Relaxed surfaces of Ti9C12Hf6O6KRb (P-6c2)

Miller indices refer to the conventional cell with roughly a = 5.5 Å, c = 33.3 Å. A slab's termination, or an adsorbate's site, needn't be the most stable one. Unless it was free, the lattice is the bulk crystal's, which may come from another functional.

A (0001) slab (48 C, 24 Hf, 4 K, 24 O, 4 Rb and 36 Ti atoms), relaxed in r2SCAN:
140
Lattice="5.4596 0 0 0 9.4563 0 0 0 49.1617" pbc="T T F"
Rb 4.473 7.87 7.974
K 0.03 3.129 8.19
O 0.909 1.573 10.096
O 3.681 3.129 10.107
O 0.909 4.685 10.097
O 3.669 6.302 10.118
O 0.895 7.857 10.103
O 3.669 9.413 10.119
Hf 4.563 1.545 11.248
Hf 1.85 3.129 11.24
Hf 4.563 4.713 11.248
Hf 1.835 6.282 11.193
Hf 1.835 9.433 11.193
Hf 4.565 7.857 11.312
C 2.741 1.548 12.533
C 0.02 3.129 12.544
C 2.741 4.71 12.533
C 0.025 6.275 12.548
C 2.728 7.857 12.539
C 0.025 9.439 12.549
Ti 0.929 1.553 13.825
Ti 3.659 3.129 13.832
Ti 0.929 4.704 13.825
Ti 3.65 6.278 13.837
Ti 0.935 7.857 13.831
Ti 3.65 9.436 13.837
C 4.564 1.553 15.025
C 1.837 3.129 15.027
C 4.564 4.704 15.025
C 1.837 6.28 15.025
C 4.563 7.857 15.03
C 1.837 9.434 15.025
Ti 2.745 1.554 16.263
Ti 0.018 3.129 16.262
Ti 2.745 4.703 16.264
Ti 0.016 6.281 16.262
Ti 2.747 7.857 16.265
Ti 0.016 9.433 16.263
C 0.926 1.552 17.502
C 3.656 3.129 17.503
C 0.926 4.705 17.501
C 3.656 6.28 17.503
C 0.926 7.857 17.502
C 3.656 9.433 17.503
Ti 4.564 1.555 18.691
Ti 1.834 3.127 18.693
Ti 4.567 4.704 18.691
Ti 1.835 6.283 18.692
Ti 4.564 7.855 18.692
Ti 1.838 9.433 18.692
C 2.746 1.553 19.99
C 0.017 3.129 19.988
C 2.746 4.705 19.99
C 0.017 6.281 19.99
C 2.747 7.857 19.989
C 0.017 9.433 19.99
Hf 0.922 1.548 21.272
Hf 3.653 3.134 21.272
Hf 0.93 4.704 21.272
Hf 3.651 6.276 21.272
Hf 0.923 7.862 21.272
Hf 3.66 9.432 21.272
O 4.568 1.572 22.441
O 1.821 3.12 22.441
O 4.584 4.695 22.441
O 1.838 6.3 22.441
O 4.551 7.848 22.441
O 1.854 9.423 22.441
Rb 2.747 1.552 24.581
K 0.018 3.129 24.581
Rb 0.018 6.281 24.581
K 2.747 7.857 24.581
O 4.568 1.571 26.721
O 1.821 3.12 26.721
O 4.584 4.695 26.721
O 1.838 6.3 26.721
O 4.551 7.848 26.721
O 1.854 9.423 26.721
Hf 0.922 1.548 27.89
Hf 3.653 3.134 27.889
Hf 0.93 4.704 27.89
Hf 3.651 6.276 27.89
Hf 0.923 7.862 27.89
Hf 3.66 9.432 27.89
C 2.747 1.553 29.172
C 0.017 3.129 29.173
C 2.747 4.705 29.172
C 0.017 6.281 29.172
C 2.747 7.857 29.173
C 0.017 9.433 29.172
Ti 4.564 1.555 30.47
Ti 1.834 3.127 30.469
Ti 4.567 4.705 30.47
Ti 1.834 6.283 30.47
Ti 4.563 7.855 30.469
Ti 1.837 9.433 30.47
C 0.926 1.552 31.659
C 3.656 3.129 31.66
C 0.926 4.705 31.659
C 3.656 6.281 31.66
C 0.926 7.857 31.659
C 3.656 9.433 31.66
Ti 2.746 1.553 32.899
Ti 0.017 3.129 32.897
Ti 2.745 4.704 32.898
Ti 0.015 6.283 32.898
Ti 2.747 7.857 32.9
Ti 0.015 9.431 32.897
C 4.567 1.552 34.137
C 1.834 3.129 34.132
C 4.567 4.706 34.137
C 1.834 6.282 34.136
C 4.567 7.857 34.135
C 1.834 9.432 34.137
Ti 0.92 1.55 35.324
Ti 3.665 3.129 35.331
Ti 0.92 4.708 35.324
Ti 3.658 6.282 35.336
Ti 0.929 7.857 35.329
Ti 3.659 9.432 35.336
C 2.755 1.547 36.613
C 5.458 3.129 36.623
C 2.755 4.711 36.613
C 0.011 6.276 36.629
C 2.75 7.857 36.618
C 0.011 9.438 36.629
Hf 1.836 3.129 37.85
Hf 1.833 6.273 37.914
Hf 4.58 7.857 37.922
Hf 1.833 9.441 37.914
Hf 4.565 1.553 37.969
Hf 4.565 4.704 37.969
O 0.939 1.574 39.044
O 0.939 4.685 39.043
O 3.624 3.129 39.058
O 3.639 6.301 39.065
O 0.951 7.857 39.055
O 3.639 9.413 39.065
K 2.76 7.857 40.972
Rb 1.743 3.142 41.188

A (10-12) slab (72 C, 36 Hf, 6 K, 36 O, 6 Rb and 54 Ti atoms), relaxed in r2SCAN with the first 78 atoms held:
210
Lattice="5.4596 0 0 0 34.5798 0 0 0 29.3585" pbc="T T F"
C 0 8.966 12.145
C 2.73 26.256 12.145
Ti 4.548 15.313 12.313
Ti 3.641 32.603 12.313
Ti 3.641 10.216 12.498
Ti 4.549 27.505 12.498
C 2.73 16.561 12.666
C 0 33.851 12.666
C 1.82 11.358 12.825
C 0.91 28.648 12.825
Hf 1.822 0.507 13.012
O 0.894 6.175 13
Hf 0.908 17.797 13.012
O 1.836 23.465 13
Ti 0 12.549 13.163
Ti 2.73 29.839 13.163
O 3.656 1.628 13.345
Hf 4.544 7.302 13.311
O 4.533 18.918 13.345
Hf 3.645 24.592 13.311
C 3.64 13.74 13.502
C 4.55 31.03 13.502
C 2.73 8.535 13.661
C 0 25.825 13.661
Ti 1.819 14.883 13.825
Ti 0.911 32.173 13.825
K 0 3.688 13.921
K 2.73 20.978 13.921
Ti 0.908 9.784 14.016
Ti 1.822 27.074 14.016
C 0 16.132 14.182
C 2.73 33.421 14.182
C 4.55 10.927 14.341
C 3.64 28.217 14.341
Hf 4.553 0.074 14.537
O 3.656 5.744 14.515
Hf 3.636 17.363 14.537
O 4.533 23.034 14.515
Ti 2.73 12.118 14.679
Ti 0 29.408 14.679
O 0.909 1.204 14.834
Hf 1.822 6.873 14.821
O 1.82 18.494 14.834
Hf 0.908 24.163 14.821
C 0.91 13.309 15.018
C 1.82 30.599 15.018
C 0 8.106 15.177
C 2.73 25.396 15.177
Ti 4.552 14.452 15.343
Ti 3.638 31.742 15.343
Rb 2.73 3.257 15.437
Rb 0 20.547 15.437
Ti 3.641 9.353 15.533
Ti 4.548 26.642 15.533
C 2.73 15.7 15.698
C 0 32.99 15.698
C 1.82 10.496 15.857
C 0.91 27.786 15.857
O 0.909 5.321 16.004
Hf 0.915 16.933 16.049
O 1.82 22.611 16.004
Hf 1.814 34.223 16.049
Ti 0 11.687 16.195
Ti 2.73 28.977 16.195
Hf 4.553 6.439 16.346
Hf 3.636 23.729 16.346
O 3.624 0.765 16.378
O 4.566 18.055 16.378
C 3.64 12.878 16.534
C 4.55 30.168 16.534
C 2.73 7.673 16.693
C 0 24.963 16.693
Ti 1.819 14.02 16.861
Ti 0.911 31.31 16.861
Ti 0.911 8.923 17.046
Ti 1.819 26.212 17.046
C 0 15.268 17.214
C 2.73 32.558 17.214
C 2.897 0.415 8.195
Ti 0.585 11.494 8.178
C 5.293 17.705 8.195
Ti 2.144 28.784 8.178
C 4.429 12.497 8.423
C 3.76 29.786 8.423
Hf 4.57 1.632 8.492
O 3.409 7.415 8.504
Hf 3.619 18.922 8.492
O 4.781 24.704 8.504
K 2.483 4.915 8.553
K 0.247 22.205 8.553
O 0.77 2.847 8.707
O 1.96 20.136 8.707
Hf 1.803 8.544 8.839
Hf 0.926 25.834 8.839
Ti 2.673 13.746 8.895
Ti 0.057 31.036 8.895
C 5.414 9.851 9.041
C 2.776 27.141 9.041
C 1.024 14.897 9.121
C 1.706 32.187 9.121
Ti 4.703 16.248 9.355
Ti 3.486 33.538 9.355
C 5.366 0.126 9.651
Ti 3.644 11.079 9.65
C 2.824 17.416 9.651
Ti 4.546 28.369 9.65
Hf 1.793 1.381 9.771
C 1.769 12.166 9.773
Hf 0.937 18.671 9.771
C 0.961 29.456 9.773
O 0.887 7.081 9.857
O 1.843 24.371 9.857
O 3.646 2.48 10.111
Hf 4.479 8.106 10.142
O 4.543 19.769 10.111
Hf 3.711 25.396 10.142
Ti 5.456 13.454 10.19
Ti 2.734 30.744 10.19
C 3.638 14.561 10.467
C 4.552 31.851 10.467
C 2.68 9.361 10.558
C 0.05 26.651 10.558
Rb 5.395 4.533 10.791
Ti 1.859 15.771 10.789
Rb 2.795 21.823 10.791
Ti 0.87 33.061 10.789
Ti 0.887 10.616 11.062
C 0.03 16.993 11.125
Ti 1.843 27.906 11.062
C 2.699 34.283 11.125
C 4.526 11.754 11.351
C 3.663 29.044 11.351
Hf 4.552 0.966 11.506
O 3.634 6.635 11.453
Hf 3.638 18.256 11.506
O 4.556 23.925 11.453
O 0.887 2.039 11.813
Hf 1.812 7.703 11.832
Ti 2.713 12.971 11.753
O 1.843 19.329 11.813
Hf 0.918 24.992 11.832
Ti 0.017 30.261 11.753
C 0.895 14.153 12.025
C 1.835 31.443 12.025
C 4.564 10.081 17.335
C 3.625 27.37 17.335
Hf 3.646 16.54 17.531
Hf 4.543 33.83 17.531
O 3.618 4.904 17.56
Ti 2.746 11.263 17.605
O 4.572 22.194 17.56
Ti 5.443 28.553 17.605
Hf 1.818 5.975 17.849
Hf 0.911 23.264 17.849
O 0.921 0.319 17.914
O 1.808 17.608 17.914
C 0.933 12.478 18.006
C 1.797 29.768 18.006
C 5.426 7.238 18.233
C 2.763 24.528 18.233
Ti 4.572 13.619 18.296
Ti 3.617 30.909 18.296
K 2.672 2.414 18.6
Ti 3.597 8.461 18.569
K 0.058 19.703 18.6
Ti 4.592 25.751 18.569
C 2.777 14.873 18.799
C 5.412 32.163 18.799
C 1.818 9.668 18.892
C 0.911 26.958 18.892
O 0.925 4.453 19.218
Ti 0.001 10.775 19.169
Hf 0.979 16.13 19.217
O 1.804 21.743 19.218
Ti 2.728 28.065 19.169
Hf 1.751 33.419 19.217
O 4.573 17.159 19.505
O 3.616 34.449 19.505
Hf 4.518 5.543 19.564
C 3.688 12.064 19.584
Hf 3.671 22.833 19.564
C 4.502 29.354 19.584
C 2.632 6.812 19.704
Ti 1.813 13.151 19.706
C 0.098 24.102 19.704
Ti 0.917 30.441 19.706
Ti 0.747 7.974 20.005
Ti 1.983 25.263 20.005
C 4.432 9.331 20.237
C 3.757 26.62 20.237
C 0.041 14.375 20.311
C 2.689 31.664 20.311
Ti 2.784 10.484 20.464
Hf 3.659 15.685 20.516
Ti 5.405 27.774 20.464
Hf 4.531 32.975 20.516
O 3.476 4.069 20.606
O 4.714 21.359 20.606
Hf 1.838 5.302 20.848
Hf 0.891 22.591 20.848
C 1.029 11.734 20.934
O 2.033 16.766 20.885
C 1.701 29.024 20.934
O 0.697 34.056 20.885
Rb 5.306 2.084 21.059
Rb 2.884 19.374 21.059
C 0.155 6.502 21.154
Ti 4.871 12.737 21.177
C 2.575 23.792 21.154
Ti 3.319 30.027 21.177

A (11-21) slab (96 C, 48 Hf, 8 K, 48 O, 8 Rb and 72 Ti atoms), relaxed in r2SCAN with the first 107 atoms held:
280
Lattice="9.4563 0 0 4.7282 33.3735 0 0 0 27.554" pbc="T T F"
K 7.88 24.639 11.737
Rb 11.032 24.639 11.737
Ti 3.15 13.859 11.766
Ti 6.306 13.859 11.766
Ti 9.456 13.859 11.763
Hf 1.572 4.617 11.923
Hf 4.727 4.618 11.914
Hf 7.885 4.617 11.921
C 3.152 17.511 12.064
C 6.304 17.511 12.065
C 9.456 17.511 12.065
C 4.728 29.215 12.112
C 7.88 29.216 12.112
C 11.032 29.215 12.112
Hf 3.157 21.267 12.371
Hf 6.3 21.267 12.369
Hf 9.456 21.267 12.378
Ti 4.728 32.927 12.417
Ti 7.88 32.927 12.417
Ti 11.032 32.927 12.417
Hf 4.727 11.214 12.455
Hf 7.885 11.213 12.463
Hf 11.028 11.213 12.464
C 3.152 3.264 12.721
C 6.304 3.266 12.721
C 9.456 3.265 12.721
C 4.728 14.969 12.769
C 7.88 14.969 12.769
C 11.032 14.969 12.769
Hf 6.3 27.863 12.911
Hf 9.456 27.862 12.92
Hf 12.614 27.863 12.912
K 3.152 7.841 13.097
Rb 6.304 7.841 13.097
Ti 4.728 18.621 13.071
Ti 7.879 18.621 13.067
Ti 11.034 18.621 13.068
C 6.304 31.619 13.222
C 9.456 31.619 13.222
C 12.608 31.619 13.222
O 4.718 22.356 13.391
O 7.871 22.359 13.359
O 11.051 22.358 13.376
Ti 1.578 1.897 13.523
Ti 4.728 1.897 13.52
Ti 7.879 1.897 13.523
C 3.152 12.418 13.472
C 6.304 12.416 13.472
C 9.456 12.417 13.472
O 4.718 26.622 13.741
O 7.871 26.625 13.709
O 11.051 26.623 13.726
O 1.595 5.634 13.828
O 4.718 5.635 13.813
O 7.871 5.632 13.845
Ti 3.152 16.129 13.777
Ti 6.304 16.129 13.777
Ti 9.456 16.129 13.777
Ti 4.728 30.36 14.034
Ti 7.879 30.36 14.031
Ti 11.034 30.36 14.031
C 3.152 19.839 14.082
C 6.304 19.841 14.082
C 9.456 19.841 14.082
O 1.595 9.899 14.178
O 4.718 9.901 14.163
O 7.871 9.898 14.195
C 3.152 0.638 14.332
C 6.304 0.638 14.332
C 9.456 0.638 14.332
Ti 4.728 13.636 14.483
Ti 7.879 13.636 14.487
Ti 11.034 13.636 14.486
Rb 6.304 24.416 14.457
K 12.608 24.416 14.457
Hf 3.157 4.394 14.642
Hf 6.3 4.394 14.643
Hf 9.456 4.395 14.635
C 4.728 17.288 14.785
C 7.88 17.288 14.785
C 11.032 17.288 14.785
C 6.304 28.991 14.833
C 9.456 28.992 14.833
C 12.608 28.993 14.833
Hf 4.727 21.043 15.099
Hf 7.885 21.044 15.091
Hf 11.028 21.044 15.09
Ti 6.304 32.704 15.137
Ti 9.456 32.704 15.137
Ti 12.608 32.704 15.137
Hf 3.157 10.99 15.183
Hf 6.3 10.99 15.185
Hf 9.456 10.99 15.176
C 1.576 3.042 15.442
C 4.728 3.042 15.442
C 7.88 3.041 15.442
C 3.152 14.746 15.49
C 6.304 14.746 15.49
C 9.456 14.746 15.489
Hf 4.727 27.639 15.64
Hf 7.885 27.64 15.633
Hf 11.028 27.64 15.631
Rb 1.576 7.618 15.818
K 7.88 7.618 15.818
Ti 3.15 18.398 15.788
Ti 6.306 18.398 15.788
Ti 9.456 18.398 15.791
Rb 6.048 24.062 7.148
O 1.631 5.834 8.332
Ti 1.574 2.157 8.357
Ti 4.737 2.204 8.367
Ti 7.888 2.162 8.353
O 7.829 5.899 8.391
C 5.445 19.687 8.38
C 6.355 20.641 8.371
O 3.186 22.071 8.399
O 4.941 26.183 8.464
O 1.623 10.519 8.717
C 9.536 20.422 8.733
K 12.373 24.689 8.687
O 7.831 10.445 8.769
C 9.462 1.038 8.912
C 3.161 1.007 8.953
C 6.309 1.003 8.951
C 4.502 18.998 8.974
Hf 9.453 4.929 9.055
Hf 3.07 4.739 9.164
Hf 6.393 4.749 9.164
Ti 4.731 14.089 9.296
Ti 7.879 14.174 9.275
Ti 11.027 14.175 9.274
C 9.511 29.343 9.434
C 5.856 29.395 9.368
Hf 9.451 11.318 9.57
C 11.121 17.718 9.633
C 7.804 17.773 9.623
Hf 7.952 21.447 9.597
Hf 11.027 21.55 9.581
C 5.219 30.511 9.582
Hf 6.394 11.45 9.716
Hf 3.064 11.455 9.719
Hf 4.689 21.56 9.694
K 7.609 8.072 9.803
Rb 1.71 8.073 9.854
Hf 4.907 27.382 9.917
Ti 6.408 33.106 9.88
Ti 9.465 33.135 9.898
Ti 12.535 33.111 9.87
C 1.584 3.433 9.968
C 4.734 3.435 10.004
C 7.876 3.436 9.971
C 9.455 15.104 10.041
C 3.201 15.121 10.066
C 6.256 15.133 10.067
Hf 7.892 28.33 10.144
Ti 9.491 18.887 10.157
C 4.739 31.619 10.232
Hf 10.876 28.115 10.28
Ti 6.405 18.884 10.394
Ti 3.065 18.803 10.456
O 6.259 22.601 10.566
O 9.506 22.647 10.57
C 7.887 31.867 10.556
C 11.067 31.859 10.553
C 4.729 12.627 10.718
C 7.866 12.659 10.685
C 11.046 12.662 10.68
O 12.559 26.865 10.683
O 12.654 22.658 10.849
Ti 3.175 2.123 10.895
Ti 6.293 2.126 10.888
Ti 9.453 2.117 10.872
O 9.402 26.91 10.927
O 3.147 5.797 10.97
O 6.312 5.802 10.969
O 9.459 5.8 10.952
O 6.448 26.775 10.982
Ti 7.881 16.442 11.085
Ti 11.022 16.411 11.101
Ti 4.732 16.282 11.216
O 3.138 10.171 11.342
O 6.321 10.171 11.342
O 9.458 10.191 11.322
C 7.875 20.116 11.305
C 11.056 20.114 11.287
Ti 9.477 30.587 11.255
C 4.726 20.114 11.36
Ti 6.361 30.56 11.493
Ti 12.586 30.593 11.492
C 1.562 0.818 11.628
C 7.906 0.814 11.622
C 4.732 0.846 11.652
C 4.724 31.412 15.907
C 7.878 31.401 15.901
C 11.029 31.403 15.896
Ti 3.155 1.628 16.132
C 4.728 12.176 16.126
Ti 6.318 1.642 16.169
O 3.147 22.083 16.219
O 6.311 22.085 16.221
O 9.454 22.088 16.236
Ti 9.459 1.688 16.318
C 7.862 12.195 16.26
C 11.051 12.159 16.289
Ti 4.726 15.901 16.393
Ti 7.9 15.873 16.4
Ti 11.023 15.873 16.397
O 6.429 5.616 16.521
O 9.466 5.357 16.594
O 6.311 26.454 16.582
O 9.46 26.452 16.6
O 12.601 26.457 16.582
O 3.058 5.483 16.656
Ti 6.293 30.135 16.657
Ti 9.449 30.118 16.662
Ti 12.619 30.137 16.654
C 4.73 19.605 16.836
O 3.046 9.644 16.918
C 7.876 19.61 16.865
C 11.037 19.607 16.864
C 4.716 0.344 16.991
C 1.6 0.39 17.008
C 7.852 0.386 17.016
O 6.397 9.58 16.997
O 9.436 9.702 16.981
C 4.667 2.885 17.096
Ti 3.253 13.405 17.141
Ti 6.239 13.422 17.098
Hf 1.475 4.096 17.286
Ti 9.491 13.323 17.296
Hf 7.87 3.997 17.368
C 3.148 17.103 17.513
C 6.311 17.106 17.511
C 9.46 17.076 17.496
Hf 4.821 5.145 17.604
C 4.729 28.814 17.55
C 7.872 28.811 17.585
C 11.037 28.814 17.586
Ti 7.868 32.512 17.627
Ti 11.039 32.51 17.631
C 5.844 3.145 17.741
Rb 11.183 24.174 17.715
Ti 4.725 32.503 17.659
Hf 3.07 20.803 17.838
Hf 6.387 20.813 17.84
K 7.602 24.173 17.756
Hf 10.897 10.772 17.887
Hf 4.718 10.142 17.955
Hf 7.854 10.955 17.978
Hf 9.452 20.959 17.963
C 9.473 2.931 18.091
C 4.736 14.629 18.186
C 7.868 14.622 18.209
C 11.071 14.597 18.209
Ti 4.73 18.202 18.299
Ti 7.897 18.156 18.304
Ti 11.012 18.152 18.31
Hf 6.391 27.495 18.388
Hf 12.521 27.505 18.385
Hf 9.45 27.319 18.497
C 6.301 31.222 18.606
C 9.454 31.22 18.615
C 12.608 31.222 18.611
C 4.749 12.348 18.666
C 9.487 11.903 18.822
O 7.828 21.784 18.809
C 5.947 11.89 18.851
Ti 9.467 15.648 18.94
Ti 3.133 15.658 18.931
Ti 6.337 15.655 18.928
O 11.082 21.706 18.86
O 7.826 26.344 19.159
O 11.083 26.413 19.222
Ti 4.731 30.048 19.177
Ti 7.884 30.094 19.194
Ti 11.021 30.099 19.191
O 4.707 5.985 19.272
O 4.304 9.141 19.491
K 2.667 7.317 19.698
Rb 6.195 7.692 20.611

A (10-12) slab (72 C, 36 Hf, 6 K, 36 O, 6 Rb and 54 Ti atoms), relaxed in r2SCAN with the first 80 atoms held:
210
Lattice="5.4596 0 0 0 34.5798 0 0 0 29.5438" pbc="T T F"
C 3.64 15.464 12.171
C 4.55 32.754 12.171
C 2.73 10.259 12.33
C 0 27.549 12.33
Ti 1.819 16.606 12.498
Ti 0.911 33.896 12.498
Ti 0.911 11.509 12.683
Ti 1.819 28.798 12.683
C 2.73 0.564 12.851
C 0 17.854 12.851
C 4.55 12.651 13.01
C 3.64 29.941 13.01
Hf 4.552 1.8 13.197
O 3.624 7.468 13.185
Hf 3.638 19.09 13.197
O 4.566 24.758 13.185
Ti 2.73 13.842 13.349
Ti 0 31.132 13.349
O 0.927 2.921 13.53
Hf 1.814 8.595 13.496
O 1.803 20.211 13.53
Hf 0.915 25.885 13.496
C 0.91 15.033 13.687
C 1.82 32.323 13.687
C 0 9.828 13.846
C 2.73 27.118 13.846
Ti 4.549 16.176 14.01
Ti 3.641 33.466 14.01
K 2.73 4.981 14.107
K 0 22.271 14.107
Ti 3.638 11.077 14.201
Ti 4.552 28.367 14.201
C 0 0.135 14.367
C 2.73 17.425 14.367
C 1.82 12.22 14.526
C 0.91 29.51 14.526
Hf 1.823 1.367 14.722
O 0.927 7.037 14.701
Hf 0.907 18.656 14.722
O 1.803 24.327 14.701
Ti 0 13.411 14.865
Ti 2.73 30.701 14.865
O 3.639 2.497 15.019
Hf 4.552 8.166 15.007
O 4.55 19.787 15.019
Hf 3.638 25.456 15.007
C 3.64 14.602 15.203
C 4.55 31.892 15.203
C 2.73 9.399 15.363
C 0 26.689 15.363
Ti 1.822 15.745 15.529
Ti 0.908 33.035 15.529
Rb 0 4.55 15.623
Rb 2.73 21.84 15.623
Ti 0.911 10.646 15.719
Ti 1.819 27.935 15.719
C 0 16.993 15.883
C 2.73 34.283 15.883
C 4.55 11.789 16.042
C 3.64 29.079 16.042
Hf 4.544 0.937 16.235
O 3.639 6.614 16.19
Hf 3.645 18.226 16.235
O 4.55 23.904 16.19
Ti 2.73 12.98 16.381
Ti 0 30.27 16.381
Hf 1.823 7.732 16.532
Hf 0.907 25.022 16.532
O 0.894 2.058 16.563
O 1.836 19.348 16.563
C 0.91 14.171 16.719
C 1.82 31.461 16.719
C 0 8.966 16.878
C 2.73 26.256 16.878
Ti 4.548 15.313 17.046
Ti 3.641 32.603 17.046
Ti 3.641 10.216 17.231
Ti 4.549 27.505 17.231
C 2.73 16.561 17.399
C 0 33.851 17.399
Ti 4.362 17.788 8.157
C 2.757 18.93 8.323
C 0.165 1.718 8.379
Ti 3.356 12.777 8.365
Ti 4.869 30.077 8.36
C 1.728 13.819 8.63
Hf 0.936 20.216 8.649
C 1.027 31.08 8.602
Hf 1.838 2.937 8.679
K 5.205 6.225 8.745
O 0.689 8.716 8.689
O 2.054 26.002 8.688
K 3.059 23.604 8.809
O 3.499 4.147 8.895
O 4.778 21.434 8.913
Hf 4.548 9.856 9.012
Hf 3.654 27.145 9.024
Ti 0.045 15.029 9.06
Ti 2.782 32.333 9.072
C 2.688 11.162 9.245
C 3.692 16.297 9.164
C 0.048 28.437 9.229
C 4.431 33.486 9.294
Ti 0.756 0.259 9.536
Ti 1.918 17.46 9.609
C 0.035 18.675 9.72
C 2.633 1.428 9.833
Ti 0.931 12.358 9.822
Ti 1.813 29.667 9.832
C 4.522 13.492 9.942
Hf 4.52 2.681 9.958
O 3.62 8.382 10.037
O 4.574 25.662 10.035
C 3.688 30.753 9.953
Hf 3.703 20.015 10.06
O 1.841 21.039 10.229
O 0.914 3.778 10.3
Hf 1.76 9.404 10.322
Hf 0.977 26.703 10.329
Ti 2.731 14.698 10.389
Ti 5.458 32.043 10.365
C 1.818 33.148 10.646
C 5.411 10.66 10.75
C 0.92 15.856 10.672
C 2.779 27.949 10.747
Rb 2.663 5.832 10.978
Rb 0.146 23.142 10.999
Ti 3.598 34.357 10.967
Ti 4.57 17.025 11.058
Ti 3.618 11.899 11.244
Ti 4.572 29.204 11.247
C 5.429 1 11.308
C 2.747 18.299 11.315
C 1.802 13.054 11.54
C 0.931 30.341 11.536
O 0.907 7.934 11.64
O 1.833 25.214 11.634
Hf 1.821 2.261 11.692
Hf 0.924 19.484 11.699
Ti 5.453 14.266 11.915
O 4.585 20.64 11.944
Ti 2.744 31.558 11.932
O 3.616 3.334 11.999
Hf 4.546 8.995 12.009
Hf 3.648 26.293 12.017
C 1.839 11.377 17.498
C 0.895 28.664 17.52
Hf 1.813 0.545 17.716
O 0.886 6.199 17.747
Hf 0.924 17.833 17.741
O 1.842 23.49 17.744
Ti 0.038 12.575 17.814
Ti 2.713 29.845 17.79
Hf 4.55 7.267 18.037
Hf 3.643 24.554 18.035
O 3.652 1.611 18.098
O 4.551 18.91 18.065
C 3.642 13.776 18.193
C 4.527 31.063 18.192
C 2.702 8.532 18.406
C 0.034 25.823 18.416
Ti 0.887 32.203 18.482
Ti 1.844 14.934 18.616
Ti 0.872 9.762 18.743
K 5.407 3.717 18.796
K 2.81 20.964 18.798
Ti 1.863 27.041 18.756
C 4.558 10.933 19.041
C 0.068 16.159 19.008
C 2.682 33.458 18.985
C 3.641 28.253 19.077
Hf 4.48 0.136 19.403
O 3.664 5.758 19.416
Ti 2.763 12.12 19.401
O 4.536 23.043 19.402
Ti 5.458 29.359 19.354
Hf 3.744 17.42 19.457
C 0.872 13.295 19.636
O 0.885 1.164 19.689
O 1.849 18.469 19.679
Hf 0.946 24.123 19.749
Hf 1.802 6.85 19.754
C 1.772 30.648 19.77
C 5.375 8.119 19.894
Ti 4.457 14.437 19.935
C 2.83 25.396 19.889
Ti 3.646 31.735 19.891
Ti 3.505 9.307 20.172
Ti 4.712 26.557 20.188
C 1.782 10.597 20.378
C 2.756 15.715 20.356
C 1.027 27.915 20.422
C 5.419 32.959 20.498
Ti 2.676 29.067 20.649
Ti 0.109 11.81 20.656
Hf 1.013 16.953 20.713
Hf 1.8 34.273 20.7
O 0.753 5.377 20.8
O 1.988 22.662 20.796
Hf 4.583 6.613 21.045
C 3.941 12.85 21.012
Hf 3.628 23.883 21.033
O 3.425 0.775 21.069
O 4.811 18.063 21.088
C 4.43 30.319 21.119
Rb 2.578 3.394 21.282
C 2.899 7.817 21.339
Rb 0.206 20.625 21.295
C 5.307 25.09 21.336
Ti 0.587 31.32 21.364
